Relaxed structures: F-43m ZnS(100) on I-42d SiO2(100)

8 cells of ZnS(100) on 3 of SiO2(100), with [011] along [001]; the film is strained by −3.5% and −3.9% in the plane and +4.4% along its normal. The learned potential PET-MAD placed the film on the substrate, for up to three pairs of terminations. DFT then relaxed up to 6 Å on each side of the interface, with the rest of the substrate held and the rest of the film rigid, and the same atoms of each slab alone.

The interface (96 O, 56 S, 48 Si and 56 Zn atoms), relaxed in r2SCAN+rVV10:
256
Lattice="0 7.2981 0 -14.6569 0 0 0 0 53.76" pbc="T T F"
O -10.569 0.757 7.154
O -5.684 0.757 7.154
O -0.798 0.757 7.154
O -13.589 2.741 7.828
O -8.704 2.741 7.828
O -3.818 2.741 7.828
Si -9.939 1.635 8.213
Si -5.054 1.635 8.213
Si -0.168 1.635 8.213
Si -12.487 3.279 8.792
Si -7.601 3.279 8.792
Si -2.716 3.279 8.792
O -11.031 2.753 8.941
O -6.146 2.753 8.941
O -1.26 2.753 8.941
O -14.115 1.015 9.59
O -9.229 1.015 9.59
O -4.343 1.015 9.59
O -12.794 4.591 9.612
O -7.909 4.591 9.612
O -3.023 4.591 9.612
O -10.913 6.358 10.269
O -6.028 6.358 10.269
O -1.142 6.358 10.269
Si -14.616 0.046 10.776
Si -9.73 0.046 10.776
Si -4.845 0.046 10.776
Si -12.168 5.525 10.821
Si -7.282 5.525 10.821
Si -2.396 5.525 10.821
O -13.365 6.47 11.312
O -8.48 6.47 11.312
O -3.594 6.47 11.312
O -10.299 0.913 12.017
O -5.414 0.913 12.017
O -0.528 0.913 12.017
O -11.689 4.554 12.009
O -6.803 4.554 12.009
O -1.917 4.554 12.009
O -13.435 2.737 12.715
O -8.55 2.737 12.715
O -3.664 2.737 12.715
Si -9.771 1.825 13.243
Si -4.886 1.825 13.243
Si 0 1.825 13.243
Si -12.214 3.649 13.243
Si -7.329 3.649 13.243
Si -2.443 3.649 13.243
O -10.993 2.737 13.77
O -6.107 2.737 13.77
O -1.221 2.737 13.77
O -14.13 0.912 14.464
O -9.244 0.912 14.464
O -4.359 0.912 14.464
O -12.741 4.561 14.464
O -7.856 4.561 14.464
O -2.97 4.561 14.464
O -10.993 6.386 15.158
O -6.107 6.386 15.158
O -1.221 6.386 15.158
Si -9.771 0 15.685
Si -4.886 0 15.685
Si 0 0 15.685
Si -12.214 5.474 15.685
Si -7.329 5.474 15.685
Si -2.443 5.474 15.685
O -13.435 6.386 16.213
O -8.55 6.386 16.213
O -3.664 6.386 16.213
O -10.299 0.912 16.907
O -5.413 0.912 16.907
O -0.527 0.912 16.907
O -11.687 4.561 16.907
O -6.801 4.561 16.907
O -1.916 4.561 16.907
O -13.435 2.737 17.601
O -8.55 2.737 17.601
O -3.664 2.737 17.601
Si -9.771 1.825 18.128
Si -4.886 1.825 18.128
Si 0 1.825 18.128
Si -12.214 3.649 18.128
Si -7.329 3.649 18.128
Si -2.443 3.649 18.128
O -10.993 2.737 18.655
O -6.107 2.737 18.655
O -1.221 2.737 18.655
O -14.13 0.912 19.35
O -9.244 0.912 19.35
O -4.359 0.912 19.35
O -12.741 4.561 19.35
O -7.856 4.561 19.35
O -2.97 4.561 19.35
O -10.993 6.386 20.044
O -6.107 6.386 20.044
O -1.221 6.386 20.044
Si -9.771 0 20.571
Si -4.886 0 20.571
Si 0 0 20.571
Si -12.214 5.474 20.571
Si -7.329 5.474 20.571
Si -2.443 5.474 20.571
O -13.447 6.373 21.097
O -8.556 6.38 21.108
O -3.654 6.406 21.095
O -10.33 0.94 21.764
O -5.468 0.907 21.759
O -0.425 0.998 21.767
O -11.705 4.555 21.792
O -6.744 4.579 21.783
O -1.998 4.595 21.86
O -8.447 2.686 22.287
O -3.602 2.605 22.439
O -13.32 2.754 22.824
Si -9.694 1.875 22.916
Si -7.274 3.588 22.939
Si -4.862 1.756 22.979
Si -2.457 3.576 23.031
Si -14.61 1.826 23.073
Si -12.092 3.76 23.146
O -6.039 2.715 23.515
O -1.173 2.76 23.529
O -10.807 2.858 23.549
O -4.351 0.731 24.128
O -9.082 0.94 24.088
O -14.327 0.757 24.248
O -7.908 4.396 24.173
O -12.448 4.837 24.297
O -3.068 4.247 24.379
O -1.313 6.043 24.84
O -6.267 6.336 24.797
O -11.239 7.111 25.037
Si -4.986 7.145 25.322
Si -9.693 0.174 25.365
Si -7.436 5.348 25.388
Si -0.29 7.155 25.419
Si -2.537 5.238 25.538
Si -12.161 5.843 25.549
O -8.736 6.25 25.767
O -3.831 6.163 25.923
O -13.65 6.398 26.073
S -1.533 1.084 26.705
O -6.903 4.558 26.655
O -11.32 5.25 26.746
S -5.457 1.265 26.837
S -13.371 2.783 26.855
S -9.474 1.582 26.977
O -2.003 4.603 26.953
Zn -11.615 3.806 27.831
Zn -0.089 4.39 27.84
Zn -3.491 0.789 27.995
Zn -7.425 1.041 28.041
Zn -14.502 1.266 28.282
Zn -3.188 4.486 28.444
Zn -7.322 4.66 28.418
Zn -10.761 0.769 28.652
S -14.59 6.426 29.331
S -3.688 2.623 29.557
S -7.399 2.78 29.631
S -11.017 6.136 29.636
S -3.651 6.387 29.552
S -7.4 6.566 29.587
S -11.109 2.736 29.762
S -0.2 2.953 29.803
Zn -12.877 6.404 30.932
Zn -1.697 6.434 30.874
Zn -5.53 2.776 30.986
Zn -9.256 6.442 31.033
Zn -5.522 6.445 30.969
Zn -12.984 2.802 31.106
Zn -9.214 2.825 31.064
Zn -1.985 2.764 31.158
S -12.896 0.914 32.409
S -1.887 0.879 32.417
S -9.211 0.972 32.43
S -5.54 0.957 32.399
S -9.198 4.633 32.45
S -5.544 4.613 32.379
S -1.899 4.671 32.418
S -12.887 4.646 32.453
Zn -11.047 0.959 33.818
Zn -7.383 0.959 33.818
Zn -3.719 0.959 33.818
Zn -0.055 0.959 33.818
Zn -11.047 4.608 33.818
Zn -7.383 4.608 33.818
Zn -3.719 4.608 33.818
Zn -0.055 4.608 33.818
S -11.047 2.783 35.225
S -7.383 2.783 35.225
S -3.719 2.783 35.225
S -0.055 2.783 35.225
S -11.047 6.432 35.225
S -7.383 6.432 35.225
S -3.719 6.432 35.225
S -0.055 6.432 35.225
Zn -12.88 2.783 36.622
Zn -9.215 2.783 36.622
Zn -5.551 2.783 36.622
Zn -1.887 2.783 36.622
Zn -12.88 6.432 36.622
Zn -9.215 6.432 36.622
Zn -5.551 6.432 36.622
Zn -1.887 6.432 36.622
S -12.88 0.959 38.029
S -9.215 0.959 38.029
S -5.551 0.959 38.029
S -1.887 0.959 38.029
S -12.88 4.608 38.029
S -9.215 4.608 38.029
S -5.551 4.608 38.029
S -1.887 4.608 38.029
Zn -11.047 0.959 39.425
Zn -7.383 0.959 39.425
Zn -3.719 0.959 39.425
Zn -0.055 0.959 39.425
Zn -11.047 4.608 39.425
Zn -7.383 4.608 39.425
Zn -3.719 4.608 39.425
Zn -0.055 4.608 39.425
S -11.05 2.784 40.818
S -7.385 2.783 40.841
S -3.721 2.784 40.818
S -0.057 2.783 40.841
S -11.05 6.432 40.841
S -7.386 6.433 40.818
S -3.721 6.432 40.841
S -0.057 6.433 40.818
Zn -12.861 2.785 42.227
Zn -9.239 2.786 42.225
Zn -5.532 2.785 42.227
Zn -1.91 2.786 42.225
Zn -12.903 6.435 42.225
Zn -9.196 6.434 42.227
Zn -5.575 6.435 42.225
Zn -1.868 6.434 42.227
S -12.882 0.96 43.641
S -9.22 0.961 43.638
S -5.553 0.96 43.641
S -1.892 0.961 43.638
S -12.884 4.61 43.638
S -9.217 4.609 43.641
S -5.556 4.61 43.638
S -1.889 4.609 43.641
Zn -11.049 0.548 44.978
Zn -3.72 0.548 44.978
Zn -7.387 1.366 44.978
Zn -0.058 1.366 44.978
Zn -7.384 4.197 44.978
Zn -0.056 4.197 44.978
Zn -11.051 5.016 44.978
Zn -3.722 5.016 44.978
S -7.388 2.781 46.612
S -0.059 2.781 46.612
S -11.052 6.431 46.612
S -3.723 6.431 46.612

The strained slab of F-43m ZnS(100) alone (56 S and 56 Zn atoms), relaxed in r2SCAN+rVV10:
112
Lattice="0 7.2981 0 -14.6569 0 0 0 0 33.6" pbc="T T F"
S -9.215 0.963 6.792
S -1.887 0.963 6.791
S -12.88 4.612 6.792
S -5.551 4.612 6.792
Zn -10.622 0.96 8.438
Zn -7.81 0.96 8.44
Zn -3.294 0.96 8.438
Zn -0.481 0.96 8.44
Zn -14.286 4.609 8.438
Zn -11.474 4.609 8.44
Zn -6.958 4.609 8.438
Zn -4.146 4.609 8.44
S -11.047 2.784 9.79
S -7.383 2.785 9.79
S -3.719 2.784 9.79
S -0.055 2.785 9.79
S -11.047 6.434 9.79
S -7.383 6.434 9.79
S -3.719 6.434 9.79
S -0.055 6.434 9.79
Zn -12.879 2.762 11.198
Zn -9.215 2.807 11.198
Zn -5.551 2.762 11.198
Zn -1.887 2.807 11.198
Zn -9.215 6.411 11.198
Zn -1.886 6.411 11.198
Zn -12.88 6.456 11.198
Zn -5.551 6.456 11.198
S -12.878 0.96 12.61
S -9.214 0.96 12.589
S -5.55 0.96 12.61
S -1.885 0.96 12.589
S -12.878 4.609 12.589
S -9.214 4.609 12.61
S -5.55 4.609 12.589
S -1.885 4.609 12.61
Zn -11.046 0.96 13.995
Zn -7.382 0.96 13.995
Zn -3.717 0.96 13.995
Zn -0.053 0.96 13.995
Zn -11.046 4.609 13.995
Zn -7.382 4.609 13.995
Zn -3.717 4.609 13.995
Zn -0.053 4.609 13.995
S -11.046 2.784 15.403
S -7.382 2.784 15.403
S -3.717 2.784 15.403
S -0.053 2.784 15.403
S -11.046 6.433 15.403
S -7.382 6.433 15.403
S -3.717 6.433 15.403
S -0.053 6.433 15.403
Zn -12.878 2.784 16.799
Zn -9.214 2.784 16.799
Zn -5.55 2.784 16.799
Zn -1.885 2.784 16.799
Zn -12.878 6.433 16.799
Zn -9.214 6.433 16.799
Zn -5.55 6.433 16.799
Zn -1.885 6.433 16.799
S -12.878 0.96 18.207
S -9.214 0.96 18.207
S -5.55 0.96 18.207
S -1.885 0.96 18.207
S -12.878 4.609 18.207
S -9.214 4.609 18.207
S -5.55 4.609 18.207
S -1.885 4.609 18.207
Zn -11.046 0.96 19.603
Zn -7.382 0.96 19.603
Zn -3.717 0.96 19.603
Zn -0.053 0.96 19.603
Zn -11.046 4.609 19.603
Zn -7.382 4.609 19.603
Zn -3.717 4.609 19.603
Zn -0.053 4.609 19.603
S -11.048 2.784 20.995
S -7.384 2.784 21.019
S -3.72 2.784 20.995
S -0.055 2.784 21.019
S -11.048 6.433 21.019
S -7.384 6.434 20.995
S -3.72 6.433 21.019
S -0.056 6.434 20.995
Zn -12.859 2.786 22.404
Zn -9.237 2.787 22.402
Zn -5.531 2.786 22.404
Zn -1.909 2.787 22.402
Zn -12.902 6.436 22.402
Zn -9.195 6.435 22.404
Zn -5.573 6.436 22.402
Zn -1.866 6.435 22.404
S -12.88 0.961 23.818
S -9.219 0.962 23.816
S -5.552 0.961 23.818
S -1.89 0.962 23.816
S -12.883 4.611 23.816
S -9.216 4.61 23.818
S -5.554 4.611 23.816
S -1.887 4.61 23.818
Zn -11.047 0.549 25.155
Zn -3.719 0.549 25.155
Zn -7.385 1.367 25.155
Zn -0.057 1.367 25.155
Zn -7.383 4.198 25.155
Zn -0.054 4.198 25.155
Zn -11.049 5.016 25.155
Zn -3.721 5.016 25.155
S -7.386 2.783 26.79
S -0.058 2.783 26.79
S -11.05 6.432 26.79
S -3.722 6.432 26.79

The interface (96 O, 56 S, 48 Si and 56 Zn atoms), relaxed in r2SCAN+rVV10:
256
Lattice="0 7.2981 0 -14.6569 0 0 0 0 51.84" pbc="T T F"
O -10.569 0.757 6.602
O -5.684 0.757 6.602
O -0.798 0.757 6.602
O -13.589 2.741 7.277
O -8.704 2.741 7.277
O -3.818 2.741 7.277
Si -9.939 1.635 7.661
Si -5.054 1.635 7.661
Si -0.168 1.635 7.661
Si -12.487 3.279 8.24
Si -7.601 3.279 8.24
Si -2.716 3.279 8.24
O -11.031 2.753 8.39
O -6.146 2.753 8.39
O -1.26 2.753 8.39
O -14.115 1.015 9.038
O -9.229 1.015 9.038
O -4.343 1.015 9.038
O -12.794 4.591 9.06
O -7.909 4.591 9.06
O -3.023 4.591 9.06
O -10.913 6.358 9.717
O -6.028 6.358 9.717
O -1.142 6.358 9.717
Si -14.616 0.046 10.225
Si -9.73 0.046 10.225
Si -4.845 0.046 10.225
Si -12.168 5.525 10.27
Si -7.282 5.525 10.27
Si -2.396 5.525 10.27
O -13.365 6.47 10.76
O -8.48 6.47 10.76
O -3.594 6.47 10.76
O -10.299 0.913 11.465
O -5.414 0.913 11.465
O -0.528 0.913 11.465
O -11.689 4.554 11.458
O -6.803 4.554 11.458
O -1.917 4.554 11.458
O -13.435 2.737 12.164
O -8.55 2.737 12.164
O -3.664 2.737 12.164
Si -9.771 1.825 12.691
Si -4.886 1.825 12.691
Si 0 1.825 12.691
Si -12.214 3.649 12.691
Si -7.329 3.649 12.691
Si -2.443 3.649 12.691
O -10.993 2.737 13.218
O -6.107 2.737 13.218
O -1.221 2.737 13.218
O -14.13 0.912 13.912
O -9.244 0.912 13.912
O -4.359 0.912 13.912
O -12.741 4.561 13.912
O -7.856 4.561 13.912
O -2.97 4.561 13.912
O -10.993 6.386 14.607
O -6.107 6.386 14.607
O -1.221 6.386 14.607
Si -9.771 0 15.134
Si -4.886 0 15.134
Si 0 0 15.134
Si -12.214 5.474 15.134
Si -7.329 5.474 15.134
Si -2.443 5.474 15.134
O -13.435 6.386 15.661
O -8.55 6.386 15.661
O -3.664 6.386 15.661
O -10.299 0.912 16.355
O -5.413 0.912 16.355
O -0.527 0.912 16.355
O -11.687 4.561 16.355
O -6.801 4.561 16.355
O -1.916 4.561 16.355
O -13.435 2.737 17.049
O -8.55 2.737 17.049
O -3.664 2.737 17.049
Si -9.771 1.825 17.577
Si -4.886 1.825 17.577
Si 0 1.825 17.577
Si -12.214 3.649 17.577
Si -7.329 3.649 17.577
Si -2.443 3.649 17.577
O -10.993 2.737 18.104
O -6.107 2.737 18.104
O -1.221 2.737 18.104
O -14.13 0.912 18.798
O -9.244 0.912 18.798
O -4.359 0.912 18.798
O -12.741 4.561 18.798
O -7.856 4.561 18.798
O -2.97 4.561 18.798
O -10.993 6.386 19.492
O -6.107 6.386 19.492
O -1.221 6.386 19.492
Si -9.771 0 20.02
Si -4.886 0 20.02
Si 0 0 20.02
Si -12.214 5.474 20.02
Si -7.329 5.474 20.02
Si -2.443 5.474 20.02
O -3.654 6.387 20.538
O -13.444 6.369 20.565
O -8.539 6.388 20.55
O -6.818 4.351 21.047
O -11.596 4.455 21.1
O -1.931 4.496 21.195
O -5.373 0.818 21.342
O -10.273 0.859 21.308
O -0.46 0.947 21.264
O -3.605 2.562 22.014
O -13.428 2.846 22.049
O -8.524 2.546 22.228
Si -7.322 3.616 22.389
Si -2.486 3.634 22.447
Si -12.13 3.743 22.442
Si -0.002 1.923 22.471
Si -9.839 1.696 22.633
Si -4.908 1.778 22.569
O -11.007 2.747 23.029
O -6.064 2.809 22.958
O -1.22 2.805 23.025
O -7.752 4.861 23.298
O -12.523 5.004 23.37
O -3.116 4.663 23.508
O -14.172 0.965 23.733
O -9.605 0.695 23.905
O -4.579 1.038 23.98
O -1.667 6.785 24.205
Si -0.156 7.063 24.52
Si -7.346 5.338 24.782
Si -2.68 5.541 24.797
O -6.525 6.759 24.754
Si -12.428 5.262 24.982
Si -5.113 0.097 25.193
O -11.308 6.425 25.219
Si -9.83 7.077 25.235
O -13.87 6.099 25.303
O -8.841 5.755 25.351
O -3.992 6.266 25.378
O -12.405 3.841 25.628
O -6.61 4.204 25.558
O -1.844 4.732 25.827
Zn -5.571 3.428 26.854
S -9.112 0.758 27.019
S -5.207 1.161 27.118
Zn -12.212 3.031 27.307
Zn -1.08 5.507 27.367
Zn -8.696 5.94 27.537
S -1.075 0.389 27.838
S -12.229 0.902 27.927
S -4.356 4.708 28.221
S -8.068 4.048 28.347
S -0.539 3.659 28.385
S -11.666 4.872 28.431
Zn -5.964 0.723 29.341
Zn -13.925 0.741 29.393
Zn -10.547 0.709 29.411
Zn -2.544 3.996 29.44
Zn -6.155 4.43 29.593
Zn -2.304 0.394 29.687
Zn -9.938 4.27 29.732
Zn -13.522 4.394 29.734
S -6.246 2.474 30.843
S -2.663 2.258 30.945
S -9.939 6.264 30.919
S -6.279 6.316 30.874
S -9.966 2.373 30.951
S -13.615 2.452 31.012
S -2.623 5.872 30.962
S -13.677 6.289 30.98
Zn -8.102 2.438 32.306
Zn -4.478 2.45 32.349
Zn -0.792 2.469 32.346
Zn -11.798 6.139 32.316
Zn -4.449 6.131 32.331
Zn -8.136 6.164 32.325
Zn -11.794 2.449 32.364
Zn -0.807 6.113 32.369
S -11.791 0.644 33.746
S -8.127 0.644 33.746
S -4.463 0.644 33.746
S -0.798 0.644 33.746
S -11.791 4.293 33.746
S -8.127 4.293 33.746
S -4.463 4.293 33.746
S -0.798 4.293 33.746
Zn -13.623 0.644 35.142
Zn -9.959 0.644 35.142
Zn -6.295 0.644 35.142
Zn -2.631 0.644 35.142
Zn -13.623 4.293 35.142
Zn -9.959 4.293 35.142
Zn -6.295 4.293 35.142
Zn -2.631 4.293 35.142
S -13.623 2.468 36.55
S -9.959 2.468 36.55
S -6.295 2.468 36.55
S -2.631 2.468 36.55
S -13.623 6.117 36.55
S -9.959 6.117 36.55
S -6.295 6.117 36.55
S -2.631 6.117 36.55
Zn -11.791 2.468 37.946
Zn -8.127 2.468 37.946
Zn -4.463 2.468 37.946
Zn -0.798 2.468 37.946
Zn -11.791 6.117 37.946
Zn -8.127 6.117 37.946
Zn -4.463 6.117 37.946
Zn -0.798 6.117 37.946
S -11.791 0.644 39.354
S -8.127 0.644 39.354
S -4.463 0.644 39.354
S -0.798 0.644 39.354
S -11.791 4.293 39.354
S -8.127 4.293 39.354
S -4.463 4.293 39.354
S -0.798 4.293 39.354
Zn -13.623 0.644 40.73
Zn -6.295 0.644 40.73
Zn -9.959 4.293 40.73
Zn -2.63 4.293 40.73
Zn -9.958 0.643 40.751
Zn -2.63 0.643 40.751
Zn -13.623 4.292 40.751
Zn -6.294 4.292 40.751
S -13.624 2.452 42.152
S -9.961 2.484 42.151
S -6.296 2.452 42.152
S -2.632 2.484 42.151
S -13.625 6.133 42.151
S -9.96 6.101 42.152
S -6.296 6.133 42.151
S -2.632 6.101 42.152
Zn -11.792 2.468 43.553
Zn -8.129 2.47 43.552
Zn -4.463 2.468 43.553
Zn -0.8 2.47 43.552
Zn -11.793 6.119 43.552
Zn -8.128 6.117 43.553
Zn -4.464 6.119 43.552
Zn -0.799 6.117 43.553
S -11.536 0.643 45.008
S -8.389 0.644 45.004
S -4.207 0.643 45.008
S -1.06 0.644 45.004
S -12.053 4.293 45.004
S -7.872 4.292 45.008
S -4.725 4.293 45.004
S -0.543 4.292 45.008
Zn -13.627 0.644 45.249
Zn -6.298 0.644 45.249
Zn -9.963 4.293 45.249
Zn -2.634 4.293 45.249

The strained slab of F-43m ZnS(100) alone (56 S and 56 Zn atoms), relaxed in r2SCAN+rVV10:
112
Lattice="0 7.2981 0 -14.6569 0 0 0 0 30.72" pbc="T T F"
Zn -11.802 2.466 6.631
Zn -4.473 2.466 6.631
Zn -8.138 6.117 6.631
Zn -0.809 6.115 6.631
S -11.8 0.371 6.898
S -4.472 0.371 6.898
S -8.136 0.914 6.898
S -0.808 0.912 6.898
S -8.136 4.021 6.897
S -0.807 4.02 6.898
S -11.8 4.561 6.898
S -4.471 4.561 6.898
Zn -13.632 0.641 8.341
Zn -9.968 0.642 8.342
Zn -6.304 0.641 8.341
Zn -2.64 0.641 8.342
Zn -13.632 4.29 8.342
Zn -9.968 4.29 8.341
Zn -6.304 4.291 8.341
Zn -2.639 4.289 8.341
S -13.618 2.465 9.76
S -9.982 2.466 9.76
S -6.29 2.466 9.76
S -2.654 2.465 9.76
S -13.646 6.115 9.76
S -9.954 6.115 9.76
S -6.318 6.115 9.76
S -2.626 6.114 9.76
Zn -8.136 2.465 11.147
Zn -0.807 2.465 11.147
Zn -11.8 6.114 11.147
Zn -4.472 6.114 11.147
Zn -11.8 2.465 11.166
Zn -4.472 2.465 11.166
Zn -8.136 6.114 11.166
Zn -0.807 6.114 11.166
S -11.801 0.641 12.561
S -8.137 0.641 12.561
S -4.473 0.641 12.561
S -0.808 0.641 12.561
S -11.801 4.29 12.561
S -8.137 4.29 12.561
S -4.473 4.29 12.561
S -0.808 4.29 12.561
Zn -13.633 0.641 13.957
Zn -9.969 0.641 13.957
Zn -6.305 0.641 13.957
Zn -2.64 0.641 13.957
Zn -13.633 4.29 13.957
Zn -9.969 4.29 13.957
Zn -6.305 4.29 13.957
Zn -2.64 4.29 13.957
S -13.633 2.465 15.364
S -9.969 2.465 15.364
S -6.305 2.465 15.364
S -2.64 2.465 15.364
S -13.633 6.114 15.364
S -9.969 6.114 15.364
S -6.305 6.114 15.364
S -2.64 6.114 15.364
Zn -11.801 2.465 16.761
Zn -8.137 2.465 16.761
Zn -4.473 2.465 16.761
Zn -0.808 2.465 16.761
Zn -11.801 6.114 16.761
Zn -8.137 6.114 16.761
Zn -4.473 6.114 16.761
Zn -0.808 6.114 16.761
S -11.801 0.641 18.168
S -8.137 0.641 18.168
S -4.473 0.641 18.168
S -0.808 0.641 18.168
S -11.801 4.29 18.168
S -8.137 4.29 18.168
S -4.473 4.29 18.168
S -0.808 4.29 18.168
Zn -13.633 0.641 19.545
Zn -6.304 0.641 19.545
Zn -9.969 4.29 19.545
Zn -2.64 4.29 19.545
Zn -9.968 0.639 19.566
Zn -2.64 0.639 19.566
Zn -13.633 4.288 19.566
Zn -6.304 4.288 19.566
S -13.634 2.449 20.967
S -6.306 2.449 20.967
S -9.971 2.481 20.966
S -2.642 2.481 20.966
S -13.635 6.13 20.966
S -9.97 6.098 20.967
S -6.306 6.13 20.966
S -2.642 6.098 20.967
Zn -11.802 2.465 22.368
Zn -8.138 2.467 22.367
Zn -4.473 2.465 22.368
Zn -0.81 2.467 22.367
Zn -11.803 6.116 22.367
Zn -8.137 6.114 22.368
Zn -4.474 6.116 22.367
Zn -0.809 6.114 22.368
S -11.546 0.64 23.823
S -8.399 0.641 23.818
S -4.217 0.64 23.823
S -1.07 0.641 23.818
S -12.063 4.29 23.818
S -7.882 4.289 23.823
S -4.734 4.29 23.818
S -0.553 4.289 23.823
Zn -13.637 0.64 24.063
Zn -6.308 0.64 24.063
Zn -9.973 4.29 24.063
Zn -2.644 4.29 24.063
